Relaxed structures from a DFT study of Mg on Sn's site in free-standing monolayer 1T-SnSe2

They can include metastable forms and reference structures, such as a clean host or a free molecule. Learned potentials proposed many of the starting structures, and made any amorphous part.

A slab (MgSe72Sn35, charge +1, net moment 1 μB), relaxed in HSE06:
108
Lattice="22.9362 0 0 -11.4681 19.8634 0 0 0 19" pbc="T T F"
Se 5.904 1.183 7.598
Se 17.032 1.183 7.601
Se 1.957 1.09 7.708
Se 20.977 1.091 7.708
Se -0.001 4.439 7.699
Se 3.824 4.425 7.746
Se 7.663 4.439 7.743
Se 15.274 4.439 7.745
Se 19.111 4.426 7.749
Se 9.552 7.711 7.749
Se 13.384 7.711 7.749
Se 11.468 10.982 7.72
Se 9.536 14.298 7.733
Se 13.4 14.296 7.731
Se 9.591 1.104 7.763
Se 13.347 1.104 7.765
Se 11.469 4.416 7.751
Se 5.726 7.729 7.768
Se 17.21 7.729 7.769
Se -1.908 7.751 7.761
Se 1.908 7.752 7.761
Se 7.628 11.023 7.76
Se 15.309 11.022 7.759
Se -3.822 11.06 7.793
Se 0 11.066 7.797
Se 3.822 11.061 7.794
Se -5.745 14.365 7.802
Se -1.915 14.363 7.815
Se 1.916 14.363 7.816
Se 5.746 14.366 7.805
Se 11.468 17.618 7.829
Se -7.733 17.665 7.812
Se -3.832 17.661 7.79
Se 0.001 17.662 7.817
Se 3.834 17.661 7.794
Se 7.734 17.666 7.817
Sn 4.011 0.164 8.992
Sn 18.925 0.165 8.996
Mg -0.002 0.113 9.147
Sn 7.688 0.014 9.309
Sn 15.249 0.014 9.313
Sn -1.873 3.293 9.279
Sn 1.873 3.292 9.278
Sn 9.563 3.323 9.319
Sn 13.373 3.323 9.321
Sn 5.746 3.367 9.29
Sn 17.19 3.367 9.293
Sn -3.808 6.63 9.322
Sn 0 6.62 9.308
Sn 3.808 6.63 9.321
Sn 7.639 6.627 9.327
Sn 11.468 6.617 9.32
Sn 15.297 6.627 9.328
Sn -5.725 9.93 9.338
Sn -1.907 9.94 9.349
Sn 1.908 9.94 9.35
Sn 5.726 9.93 9.339
Sn 9.541 9.896 9.31
Sn 13.395 9.896 9.309
Sn 11.468 13.13 9.273
Sn 7.651 13.215 9.333
Sn 15.286 13.215 9.33
Sn 9.646 16.441 9.298
Sn 13.291 16.44 9.293
Sn 11.468 0.009 9.363
Sn -3.824 13.252 9.371
Sn 0 13.25 9.381
Sn 3.824 13.252 9.374
Sn -5.756 16.563 9.355
Sn -1.916 16.555 9.376
Sn 1.916 16.555 9.378
Sn 5.756 16.563 9.36
Se 3.826 2.131 10.792
Se 19.11 2.132 10.795
Se 0.001 2.22 10.817
Se -5.845 18.833 10.803
Se 5.846 18.833 10.807
Se 7.627 2.214 10.856
Se 11.468 2.222 10.901
Se 15.308 2.214 10.859
Se -1.918 5.508 10.86
Se 1.919 5.508 10.858
Se 5.727 5.509 10.891
Se 9.555 5.516 10.885
Se 13.381 5.517 10.886
Se 17.21 5.51 10.893
Se -3.826 8.836 10.903
Se 0 8.822 10.899
Se 3.826 8.836 10.903
Se 7.639 8.813 10.894
Se 11.468 8.818 10.874
Se 15.297 8.814 10.894
Se -1.918 12.147 10.931
Se 1.918 12.146 10.932
Se 9.553 12.083 10.873
Se 13.385 12.084 10.872
Se -5.755 12.159 10.914
Se 5.755 12.158 10.916
Se 11.47 15.219 10.895
Se -7.722 15.505 10.897
Se -3.854 15.476 10.932
Se 0 15.463 10.943
Se 3.854 15.475 10.935
Se 7.722 15.503 10.902
Se -1.934 18.776 10.924
Se 1.933 18.776 10.926
Se -10.344 18.465 11.397
Se 10.327 18.463 11.402

A slab (MgSe72Sn35, charge +1, net moment 1 μB), relaxed in HSE06:
108
Lattice="22.9362 0 0 -11.4681 19.8634 0 0 0 19" pbc="T T F"
Se 5.92 1.2 7.56
Se 13.377 14.158 7.593
Se 9.619 1.116 7.749
Se 1.994 1.156 7.69
Se 3.846 4.455 7.744
Se -5.746 14.334 7.731
Se -7.713 17.686 7.692
Se -3.814 17.666 7.722
Se 13.39 1.105 7.805
Se 17.166 1.112 7.806
Se 20.934 1.137 7.811
Se -0.021 4.423 7.764
Se 11.493 4.418 7.792
Se 15.296 4.413 7.816
Se 19.099 4.426 7.819
Se 7.686 4.455 7.753
Se -1.918 7.735 7.801
Se 1.901 7.74 7.785
Se 5.741 7.736 7.795
Se 9.565 7.719 7.797
Se 13.387 7.702 7.797
Se 17.205 7.714 7.81
Se -3.831 11.034 7.797
Se -0.011 11.044 7.804
Se 3.813 11.038 7.803
Se 7.638 11.017 7.798
Se 11.451 10.984 7.768
Se 15.304 10.982 7.759
Se -1.92 14.349 7.785
Se 1.901 14.348 7.807
Se 5.718 14.341 7.798
Se 9.531 14.309 7.77
Se 11.441 17.599 7.792
Se 0.003 17.661 7.796
Se 3.818 17.656 7.813
Se 7.645 17.658 7.823
Mg 0.032 0.072 8.914
Sn 4.043 0.172 8.958
Sn 13.328 16.291 9.009
Sn -5.74 16.558 9.246
Sn 7.708 0.015 9.261
Sn 19.072 0.046 9.335
Sn 1.925 3.337 9.278
Sn 9.583 3.323 9.331
Sn 5.773 3.383 9.281
Sn -0.002 6.625 9.348
Sn 3.823 6.65 9.342
Sn 13.381 9.9 9.341
Sn -3.823 13.243 9.339
Sn 11.425 13.164 9.311
Sn 15.302 13.187 9.276
Sn 9.547 16.49 9.332
Sn -1.912 16.551 9.335
Sn 11.487 0.003 9.357
Sn 15.282 0.001 9.377
Sn 13.39 3.31 9.377
Sn 17.201 3.322 9.39
Sn 21.016 3.31 9.359
Sn -3.822 6.626 9.376
Sn 7.656 6.635 9.361
Sn 11.476 6.614 9.37
Sn 15.298 6.613 9.381
Sn -1.912 9.933 9.368
Sn 1.902 9.936 9.365
Sn 5.721 9.932 9.367
Sn 9.546 9.905 9.366
Sn 17.207 9.916 9.361
Sn -0.006 13.242 9.368
Sn 3.809 13.238 9.37
Sn 7.616 13.211 9.353
Sn 1.907 16.548 9.371
Sn 5.721 16.539 9.368
Se -5.847 18.813 10.73
Se 3.853 2.134 10.772
Se 7.629 2.197 10.838
Se 11.546 15.425 10.823
Se -7.748 15.538 10.752
Se 11.457 2.204 10.921
Se 15.291 2.203 10.947
Se 19.118 2.204 10.949
Se -1.908 5.525 10.922
Se 1.94 5.517 10.889
Se 5.737 5.507 10.905
Se 9.555 5.507 10.919
Se 13.378 5.516 10.94
Se -3.829 8.847 10.937
Se -0.001 8.826 10.927
Se 3.82 8.831 10.928
Se 7.64 8.822 10.935
Se 11.473 8.828 10.924
Se 15.288 8.837 10.928
Se 1.901 12.14 10.935
Se 5.726 12.129 10.933
Se 9.555 12.124 10.919
Se 13.383 12.149 10.858
Se -5.762 12.177 10.897
Se -1.931 12.154 10.924
Se 3.816 15.445 10.937
Se 7.636 15.406 10.921
Se -3.879 15.483 10.871
Se -0.026 15.457 10.924
Se 5.748 18.746 10.933
Se -1.951 18.765 10.89
Se 1.903 18.756 10.939
Se 0.055 2.437 10.99
Se 17.202 5.521 10.953
Se 9.299 18.508 11.197
Se 11.407 19.452 11.44

A slab (MgSe72Sn35, net moment 2 μB), relaxed in HSE06:
108
Lattice="22.9362 0 0 -11.4681 19.8634 0 0 0 19" pbc="T T F"
Se 2.015 1.169 7.798
Se 20.922 1.171 7.799
Se 11.468 17.512 7.795
Se -0.001 4.44 7.923
Se -7.637 17.649 7.94
Se 7.638 17.649 7.942
Se 5.781 1.11 7.97
Se 9.568 1.102 8.045
Se 13.368 1.102 8.044
Se 17.156 1.109 7.969
Se 7.662 4.426 8.03
Se 15.273 4.425 8.026
Se 3.858 4.462 7.966
Se 19.079 4.461 7.962
Se -1.912 7.742 8.036
Se 1.913 7.742 8.039
Se 5.741 7.74 8.05
Se 17.195 7.739 8.043
Se 11.467 11.014 8.037
Se 15.297 11.024 8.049
Se -5.725 14.341 8.042
Se 5.726 14.341 8.047
Se 9.536 14.296 7.981
Se 13.399 14.296 7.979
Se -3.816 17.65 8.042
Se 3.817 17.649 8.043
Se 11.467 4.416 8.052
Se 9.557 7.724 8.058
Se 13.377 7.724 8.054
Se -3.82 11.04 8.073
Se 0.001 11.043 8.08
Se 3.82 11.04 8.079
Se 7.638 11.024 8.054
Se -1.907 14.344 8.08
Se 1.909 14.344 8.082
Se 0.001 17.652 8.074
Mg 11.469 19.841 9.031
Sn 3.766 0.035 9.431
Sn 19.17 0.035 9.432
Sn 1.917 3.261 9.416
Sn 21.019 3.262 9.418
Sn 9.613 16.579 9.443
Sn 13.323 16.578 9.441
Sn 5.731 3.309 9.547
Sn 17.205 3.309 9.543
Sn 7.629 0.008 9.581
Sn 11.468 0.003 9.617
Sn 15.308 0.008 9.58
Sn 9.555 3.308 9.609
Sn 13.381 3.308 9.606
Sn 0 6.598 9.568
Sn 3.824 6.61 9.582
Sn 7.643 6.62 9.613
Sn 11.468 6.62 9.621
Sn 15.292 6.62 9.607
Sn 19.112 6.61 9.576
Sn -1.909 9.927 9.632
Sn 1.909 9.927 9.636
Sn 5.737 9.932 9.626
Sn 9.556 9.933 9.617
Sn 13.38 9.933 9.614
Sn 17.199 9.932 9.619
Sn -3.829 13.25 9.634
Sn 3.829 13.25 9.639
Sn 11.468 13.243 9.558
Sn 15.276 13.25 9.587
Sn 7.66 13.25 9.592
Sn -5.761 16.566 9.578
Sn -1.92 16.555 9.634
Sn 1.92 16.555 9.635
Sn 5.761 16.566 9.581
Sn 0 13.244 9.654
Se -0.002 2.162 11.01
Se -9.662 18.816 11.002
Se 9.665 18.818 11.002
Se 3.793 2.198 11.05
Se 7.623 2.209 11.146
Se 15.313 2.21 11.143
Se 19.141 2.199 11.051
Se -1.892 5.436 11.089
Se 1.888 5.433 11.091
Se 5.723 5.496 11.148
Se 17.213 5.497 11.142
Se -7.709 15.507 11.099
Se 7.71 15.509 11.102
Se 11.469 15.47 11.067
Se -5.826 18.787 11.096
Se 5.826 18.789 11.097
Se 11.469 2.208 11.176
Se 9.552 5.512 11.177
Se 13.385 5.512 11.174
Se -3.821 8.802 11.175
Se -0.001 8.794 11.174
Se 3.819 8.802 11.181
Se 7.646 8.824 11.185
Se 11.469 8.829 11.18
Se 15.291 8.824 11.179
Se -1.92 12.136 11.201
Se 1.918 12.136 11.205
Se -5.754 12.153 11.178
Se 5.754 12.154 11.184
Se 9.569 12.151 11.157
Se 13.368 12.151 11.154
Se -3.854 15.468 11.177
Se 0 15.46 11.202
Se 3.853 15.47 11.181
Se -1.937 18.772 11.176
Se 1.937 18.773 11.176

A slab (MgSe72Sn35), relaxed in HSE06:
108
Lattice="22.9362 0 0 -11.4681 19.8634 0 0 0 19" pbc="T T F"
Se 10.501 16.154 7.557
Se 9.762 13.965 7.785
Se 7.684 11.035 8.047
Se 1.884 1.121 8.145
Se 5.711 1.079 8.148
Se -0.026 4.441 8.142
Se 3.803 4.416 8.137
Se 7.63 4.396 8.148
Se 1.898 7.743 8.114
Se 5.738 7.726 8.096
Se 9.567 7.697 8.14
Se 11.559 10.935 8.147
Se -0.009 11.051 8.137
Se 3.826 11.053 8.088
Se 1.894 14.376 8.118
Se 5.728 14.398 8.082
Se 3.738 17.707 8.141
Se 9.535 1.106 8.173
Se 13.346 1.127 8.211
Se 20.967 1.136 8.187
Se 17.124 1.171 8.214
Se 11.459 4.41 8.203
Se 15.268 4.427 8.239
Se 19.088 4.427 8.224
Se -1.925 7.741 8.167
Se 13.399 7.694 8.221
Se 17.191 7.717 8.224
Se -3.826 11.038 8.194
Se 15.313 11.002 8.219
Se -5.72 14.331 8.221
Se -1.92 14.35 8.163
Se 13.49 14.377 8.244
Se -7.715 17.573 8.202
Se -3.846 17.647 8.153
Se -0.04 17.679 8.157
Se 7.486 17.788 8.173
Sn 5.722 9.921 9.636
Sn 7.581 13.204 9.603
Sn 3.804 13.258 9.639
Sn 3.722 0.008 9.679
Sn 7.602 0.009 9.718
Sn 11.432 0.016 9.749
Sn 19.084 0.113 9.737
Sn 1.867 3.293 9.707
Sn 5.688 3.297 9.702
Sn 9.523 3.309 9.739
Sn -0.003 6.616 9.708
Sn 3.806 6.62 9.671
Sn 7.625 6.605 9.688
Sn -1.901 9.925 9.727
Sn 1.909 9.932 9.671
Sn 9.573 9.9 9.665
Sn 0.001 13.247 9.699
Sn 11.54 13.167 9.679
Sn -5.701 16.559 9.746
Sn -1.92 16.563 9.72
Sn 1.874 16.579 9.704
Sn 5.645 16.632 9.67
Sn 15.258 0.038 9.778
Mg -0.021 0.307 9.84
Sn -1.896 3.303 9.751
Sn 13.355 3.318 9.795
Sn 17.182 3.34 9.805
Sn -3.816 6.619 9.765
Sn 11.458 6.605 9.762
Sn 15.287 6.606 9.808
Sn -5.709 9.905 9.778
Sn 13.401 9.877 9.785
Sn -7.594 13.176 9.79
Sn -3.798 13.235 9.758
Sn 9.418 16.785 9.836
Sn -9.355 16.431 9.99
Se 7.685 15.405 11.143
Se 5.719 5.531 11.249
Se 1.936 5.558 11.248
Se 3.84 8.857 11.221
Se 7.629 8.855 11.213
Se 9.527 12.149 11.158
Se 1.934 12.151 11.233
Se 5.739 12.156 11.194
Se 3.832 15.445 11.236
Se 11.401 15.427 11.164
Se -9.66 18.707 11.178
Se 3.8 2.199 11.275
Se 7.604 2.213 11.283
Se 11.421 2.211 11.326
Se 9.517 5.529 11.292
Se -1.916 5.555 11.299
Se -3.802 8.837 11.326
Se 0.024 8.843 11.265
Se 11.432 8.825 11.309
Se -5.703 12.111 11.347
Se -1.883 12.139 11.294
Se 13.361 12.123 11.327
Se -3.797 15.452 11.309
Se 0.007 15.45 11.272
Se -5.783 18.762 11.262
Se -1.951 18.76 11.287
Se 1.874 18.756 11.304
Se 5.698 18.773 11.309
Se 9.573 18.853 11.265
Se 15.253 2.222 11.364
Se 19.088 2.245 11.358
Se 0.001 2.397 11.378
Se 13.345 5.523 11.358
Se 17.193 5.539 11.366
Se 15.296 8.828 11.362
Se -7.519 15.363 11.443

A slab (MgSe72Sn35, charge -1, net moment 1 μB), relaxed in HSE06:
108
Lattice="22.9362 0 0 -11.4681 19.8634 0 0 0 19" pbc="T T F"
Se 5.704 1.101 7.914
Se 9.557 1.103 7.876
Se 13.401 1.096 7.888
Se 17.249 1.091 7.941
Se 20.879 1.188 7.894
Se -0.02 4.418 7.943
Se 3.802 4.414 7.933
Se 7.635 4.41 7.895
Se 11.474 4.409 7.881
Se 15.315 4.399 7.898
Se 19.149 4.378 7.942
Se -1.904 7.718 7.903
Se 1.907 7.723 7.9
Se 5.729 7.723 7.898
Se 9.555 7.725 7.887
Se 13.387 7.721 7.88
Se 17.22 7.708 7.887
Se -3.819 11.03 7.869
Se 0.003 11.031 7.876
Se 3.824 11.034 7.885
Se 7.643 11.039 7.896
Se 11.465 11.046 7.892
Se 15.291 11.034 7.873
Se -1.908 14.344 7.861
Se 1.916 14.344 7.876
Se 5.732 14.35 7.898
Se -5.735 14.35 7.863
Se 9.547 14.364 7.929
Se 13.367 14.373 7.911
Se -7.661 17.666 7.895
Se -3.827 17.655 7.865
Se 0.005 17.656 7.87
Se 3.831 17.653 7.902
Se 7.632 17.671 7.94
Se 1.872 1.116 7.964
Se 11.438 17.685 7.962
Sn 7.624 -0.001 9.438
Sn 9.549 3.308 9.441
Sn 13.388 3.306 9.443
Sn 11.47 6.62 9.437
Sn 15.298 6.616 9.442
Sn -5.733 9.936 9.434
Sn -1.909 9.931 9.439
Sn 1.915 9.926 9.446
Sn 9.559 9.938 9.449
Sn 13.377 9.939 9.438
Sn -3.832 13.25 9.419
Sn -0.001 13.243 9.427
Sn 3.829 13.241 9.445
Sn -7.655 13.261 9.435
Sn -5.76 16.567 9.433
Sn -1.923 16.556 9.42
Sn 1.913 16.551 9.439
Sn -0.004 19.86 9.436
Sn 1.876 3.251 9.514
Sn 5.709 3.299 9.471
Sn 17.228 3.295 9.486
Sn -3.807 6.619 9.475
Sn 0.011 6.608 9.481
Sn 3.818 6.605 9.47
Sn 7.641 6.616 9.451
Sn 5.737 9.93 9.452
Sn 7.656 13.254 9.466
Sn 11.465 13.269 9.467
Sn 5.75 16.55 9.479
Sn -9.591 16.619 9.497
Sn 9.59 16.613 9.51
Sn -7.719 19.86 9.499
Sn 3.831 19.85 9.475
Sn -1.858 3.293 9.583
Sn 7.686 19.826 9.581
Mg -11.372 19.808 9.69
Se 7.659 2.208 11.01
Se 11.471 2.205 10.997
Se 15.282 2.208 11.024
Se 1.923 5.53 11.039
Se 5.751 5.52 11.028
Se 9.569 5.516 11.004
Se 13.384 5.515 11.002
Se 17.197 5.524 11.023
Se -3.829 8.844 11.008
Se -0.001 8.843 11.014
Se 3.827 8.834 11.014
Se 7.653 8.824 11.011
Se 11.476 8.819 11.002
Se 15.294 8.827 10.995
Se -5.732 12.137 10.987
Se -1.917 12.146 10.987
Se 1.906 12.142 10.997
Se 5.731 12.133 11.012
Se 9.563 12.123 11.024
Se 13.385 12.127 11.006
Se -7.633 15.426 11.002
Se -3.824 15.45 10.982
Se 3.81 15.443 11.013
Se 7.641 15.433 11.036
Se -0.009 15.45 10.987
Se -5.708 18.76 11.004
Se -1.909 18.758 10.989
Se 1.894 18.757 11.008
Se 3.843 2.212 11.07
Se 19.096 2.216 11.094
Se -0.007 2.252 11.11
Se -1.926 5.561 11.064
Se 11.473 15.429 11.066
Se -9.441 18.692 11.139
Se 9.513 18.743 11.107
Se 5.69 18.75 11.063

A slab (MgSe72Sn35, charge -1, net moment 1 μB), relaxed in HSE06:
108
Lattice="22.9362 0 0 -11.4681 19.8634 0 0 0 19" pbc="T T F"
Se 1.945 1.111 7.741
Se 21.002 1.107 7.724
Se 5.889 1.165 7.73
Se 17.048 1.16 7.697
Se 0.007 4.459 7.726
Se 3.837 4.443 7.825
Se 15.265 4.423 7.835
Se 19.105 4.442 7.792
Se -1.92 7.78 7.826
Se 1.93 7.778 7.841
Se 9.567 1.101 7.893
Se 13.363 1.098 7.877
Se 7.666 4.425 7.867
Se 11.462 4.417 7.88
Se 5.73 7.745 7.894
Se 9.561 7.718 7.905
Se 13.365 7.719 7.89
Se 17.206 7.747 7.863
Se 7.637 11.031 7.932
Se 11.464 10.968 7.9
Se 15.295 11.035 7.918
Se -3.832 11.065 7.907
Se 0.004 11.082 7.903
Se 3.836 11.06 7.921
Se 9.533 14.314 7.95
Se -1.909 14.371 7.943
Se 1.91 14.368 7.941
Se 11.47 17.516 7.902
Se -0.002 17.644 7.942
Se 3.847 17.648 7.918
Se -3.851 17.653 7.936
Se 13.401 14.317 7.951
Se -5.771 14.371 7.957
Se 5.77 14.364 7.954
Se -7.768 17.627 7.988
Se 7.769 17.621 7.968
Sn 3.948 0.153 9.102
Sn 18.99 0.151 9.073
Mg 0 0.061 9.218
Sn -1.861 3.286 9.293
Sn 1.861 3.287 9.313
Sn 7.662 0.006 9.447
Sn 15.275 0.005 9.422
Sn 9.557 3.313 9.446
Sn 13.38 3.313 9.426
Sn 5.728 3.357 9.392
Sn 17.209 3.355 9.353
Sn -3.806 6.632 9.379
Sn 0 6.625 9.363
Sn 3.806 6.632 9.41
Sn 15.302 6.619 9.434
Sn -1.91 9.947 9.441
Sn 11.469 0.005 9.482
Sn 7.634 6.619 9.465
Sn 11.468 6.609 9.464
Sn -5.731 9.935 9.459
Sn 1.91 9.947 9.453
Sn 5.731 9.935 9.482
Sn 9.54 9.895 9.485
Sn 13.395 9.894 9.473
Sn 11.467 13.139 9.462
Sn 7.668 13.231 9.519
Sn 15.267 13.23 9.514
Sn -3.836 13.261 9.504
Sn 0 13.258 9.5
Sn 3.835 13.261 9.509
Sn -5.785 16.567 9.521
Sn -1.925 16.559 9.509
Sn 1.925 16.559 9.501
Sn 5.784 16.566 9.506
Sn 9.698 16.493 9.555
Sn 13.237 16.491 9.563
Se 19.134 2.157 10.844
Se -0.007 2.252 10.848
Se 3.796 2.158 10.876
Se 15.33 2.217 10.946
Se -1.927 5.503 10.897
Se 1.917 5.505 10.916
Se -5.85 18.848 10.943
Se 5.852 18.851 10.919
Se 7.613 2.216 10.977
Se 11.474 2.232 11.019
Se 5.697 5.495 11
Se 9.563 5.497 11.022
Se 13.384 5.496 11.004
Se 17.239 5.492 10.963
Se -3.818 8.821 10.989
Se -0.004 8.826 10.981
Se 3.814 8.826 11.013
Se 11.472 8.79 11.035
Se 15.317 8.799 11.026
Se -1.905 12.138 11.044
Se 1.957 18.778 11.042
Se 7.622 8.804 11.051
Se -5.754 12.137 11.056
Se 1.903 12.141 11.051
Se 5.754 12.144 11.067
Se 9.547 12.055 11.06
Se 13.391 12.051 11.054
Se 11.465 15.175 11.124
Se -7.703 15.48 11.084
Se -3.848 15.489 11.076
Se 0.002 15.466 11.066
Se 3.85 15.495 11.069
Se 7.7 15.486 11.077
Se -1.948 18.777 11.054
Se -10.285 18.545 11.303
Se 10.275 18.55 11.293

A slab (MgSe72Sn35, charge -2), relaxed in HSE06:
108
Lattice="22.9362 0 0 -11.4681 19.8634 0 0 0 19" pbc="T T F"
Se 1.955 1.129 7.93
Se 20.981 1.129 7.931
Se 0 4.426 7.919
Se -1.911 7.73 7.918
Se 1.911 7.73 7.918
Se 5.736 7.724 7.94
Se 17.2 7.724 7.941
Se -3.825 11.035 7.914
Se 0 11.039 7.905
Se 3.824 11.035 7.913
Se 7.646 11.033 7.937
Se 15.29 11.033 7.937
Se -5.73 14.347 7.919
Se -1.91 14.348 7.907
Se 1.91 14.348 7.907
Se 5.73 14.347 7.918
Se 11.468 17.607 7.931
Se -7.637 17.653 7.922
Se -3.818 17.656 7.924
Se 0 17.661 7.923
Se 3.818 17.656 7.924
Se 7.637 17.653 7.922
Se 5.739 1.099 7.964
Se 9.559 1.106 7.95
Se 13.377 1.106 7.95
Se 17.197 1.1 7.964
Se 3.821 4.42 7.96
Se 7.642 4.411 7.96
Se 11.468 4.412 7.96
Se 15.294 4.411 7.961
Se 19.115 4.42 7.96
Se 9.556 7.724 7.953
Se 13.38 7.724 7.954
Se 11.468 11.041 7.951
Se 9.551 14.348 7.956
Se 13.385 14.348 7.956
Mg 0 0.002 9.508
Sn 3.735 0.001 9.512
Sn 7.623 0.001 9.503
Sn 11.468 0.001 9.5
Sn 15.314 0.001 9.503
Sn 19.201 0.001 9.512
Sn -1.868 3.237 9.509
Sn 1.867 3.237 9.508
Sn 5.703 3.294 9.52
Sn 9.547 3.307 9.518
Sn 13.389 3.307 9.518
Sn 17.232 3.294 9.521
Sn -3.811 6.603 9.497
Sn 0 6.588 9.482
Sn 3.81 6.603 9.496
Sn 7.637 6.616 9.511
Sn 11.468 6.622 9.514
Sn 15.299 6.616 9.512
Sn -5.735 9.933 9.487
Sn -1.91 9.923 9.468
Sn 1.91 9.923 9.467
Sn 5.735 9.933 9.486
Sn 9.558 9.943 9.506
Sn 13.378 9.943 9.506
Sn -3.831 13.249 9.468
Sn 0 13.243 9.461
Sn 3.831 13.249 9.468
Sn -7.658 13.263 9.492
Sn 7.657 13.263 9.492
Sn 11.468 13.278 9.512
Sn -9.6 16.63 9.511
Sn -5.763 16.571 9.486
Sn -1.921 16.558 9.475
Sn 1.92 16.558 9.475
Sn 5.763 16.571 9.486
Sn 9.599 16.63 9.511
Se -1.919 5.529 11.045
Se 1.919 5.529 11.045
Se -3.823 8.838 11.04
Se 0 8.832 11.028
Se 3.823 8.838 11.04
Se -5.73 12.137 11.039
Se -1.911 12.14 11.022
Se 1.911 12.14 11.021
Se 5.73 12.137 11.038
Se -7.642 15.438 11.045
Se -3.821 15.446 11.032
Se 0 15.447 11.027
Se 3.821 15.447 11.032
Se 7.642 15.438 11.044
Se -5.723 18.762 11.049
Se -1.907 18.756 11.05
Se 1.907 18.756 11.05
Se 5.724 18.762 11.049
Se 3.835 2.216 11.095
Se 7.653 2.213 11.077
Se 11.468 2.207 11.072
Se 15.283 2.213 11.078
Se 19.102 2.216 11.095
Se 0 2.261 11.089
Se 5.741 5.525 11.072
Se 9.559 5.523 11.075
Se 13.376 5.523 11.075
Se 17.195 5.525 11.073
Se 7.644 8.832 11.061
Se 11.468 8.827 11.069
Se 15.292 8.831 11.061
Se 9.556 12.13 11.066
Se 13.38 12.13 11.067
Se 11.468 15.434 11.091
Se -9.514 18.737 11.093
Se 9.514 18.737 11.093

A slab (MgSe72Sn35, charge +2), relaxed in rev-vdW-DF2:
108
Lattice="23.0873 0 0 -11.5437 19.9942 0 0 0 19" pbc="T T F"
Se 5.931 1.198 7.514
Se 17.21 1.16 7.535
Se 11.52 10.929 7.499
Se 13.425 14.377 7.527
Se 9.668 1.116 7.649
Se 13.447 1.114 7.644
Se 21.127 1.144 7.588
Se 15.374 4.467 7.642
Se 13.473 7.74 7.641
Se 15.384 11.088 7.635
Se -5.76 14.428 7.61
Se 7.682 17.742 7.601
Se -7.759 17.802 7.593
Se -3.827 17.789 7.625
Se 1.967 1.099 7.688
Se 0.013 4.435 7.702
Se 3.835 4.449 7.73
Se 11.543 4.44 7.654
Se 7.705 4.466 7.681
Se 19.252 4.479 7.661
Se 9.592 7.736 7.673
Se -1.912 7.786 7.708
Se 1.917 7.771 7.734
Se 5.762 7.767 7.734
Se 17.314 7.787 7.683
Se -3.846 11.111 7.69
Se 0.004 11.111 7.722
Se 3.844 11.098 7.725
Se 7.687 11.094 7.687
Se -1.913 14.442 7.686
Se 1.934 14.436 7.71
Se 5.769 14.426 7.68
Se 9.662 14.507 7.719
Se 0.01 17.775 7.69
Se 3.843 17.772 7.671
Se 11.478 17.844 7.811
Sn 19.159 0.132 8.998
Sn 4.049 0.173 8.966
Sn 11.504 13.053 8.969
Sn 13.46 16.521 9.005
Mg -0.044 0.172 9.097
Sn 7.756 0.019 9.218
Sn 15.375 0.028 9.213
Sn 17.304 3.388 9.22
Sn 13.483 9.938 9.212
Sn -7.657 13.3 9.198
Sn -5.742 16.661 9.179
Sn 11.564 0.006 9.281
Sn 1.888 3.298 9.335
Sn 9.633 3.336 9.267
Sn 13.468 3.334 9.255
Sn 21.169 3.313 9.273
Sn 5.79 3.389 9.279
Sn 11.545 6.64 9.263
Sn -3.84 6.667 9.291
Sn -0.007 6.652 9.328
Sn 3.826 6.656 9.344
Sn 7.685 6.652 9.322
Sn 15.396 6.665 9.274
Sn 9.578 9.923 9.26
Sn -5.754 9.987 9.283
Sn -1.917 9.992 9.317
Sn 1.913 9.987 9.338
Sn 5.745 9.977 9.327
Sn -3.831 13.326 9.275
Sn 0.005 13.325 9.317
Sn 3.84 13.316 9.317
Sn 7.667 13.294 9.285
Sn -1.908 16.657 9.276
Sn 1.927 16.656 9.3
Sn 5.757 16.652 9.252
Sn 9.513 16.742 9.283
Se 13.379 12.345 10.744
Se -7.739 15.611 10.73
Se -5.886 18.904 10.732
Se 3.871 2.128 10.838
Se 7.69 2.205 10.847
Se 15.409 2.215 10.831
Se 19.174 2.203 10.789
Se 11.557 8.905 10.835
Se 9.696 12.23 10.804
Se -3.883 15.574 10.85
Se 5.946 18.891 10.794
Se -0.039 2.169 10.885
Se 11.549 2.224 10.873
Se -1.945 5.534 10.896
Se 1.916 5.525 10.933
Se 5.778 5.538 10.938
Se 9.636 5.549 10.89
Se 13.469 5.552 10.868
Se 17.293 5.567 10.879
Se -3.863 8.895 10.906
Se -0.01 8.882 10.935
Se 3.842 8.879 10.944
Se 7.705 8.89 10.92
Se 15.363 8.931 10.873
Se -5.809 12.248 10.864
Se -1.943 12.231 10.908
Se 1.925 12.226 10.93
Se 5.782 12.211 10.917
Se 7.727 15.498 10.874
Se -0.001 15.563 10.906
Se 3.882 15.565 10.898
Se -1.943 18.884 10.871
Se 1.978 18.894 10.879
Se 11.754 16.312 11.207
Se 9.21 18.826 11.157
Se 11.603 18.709 11.501
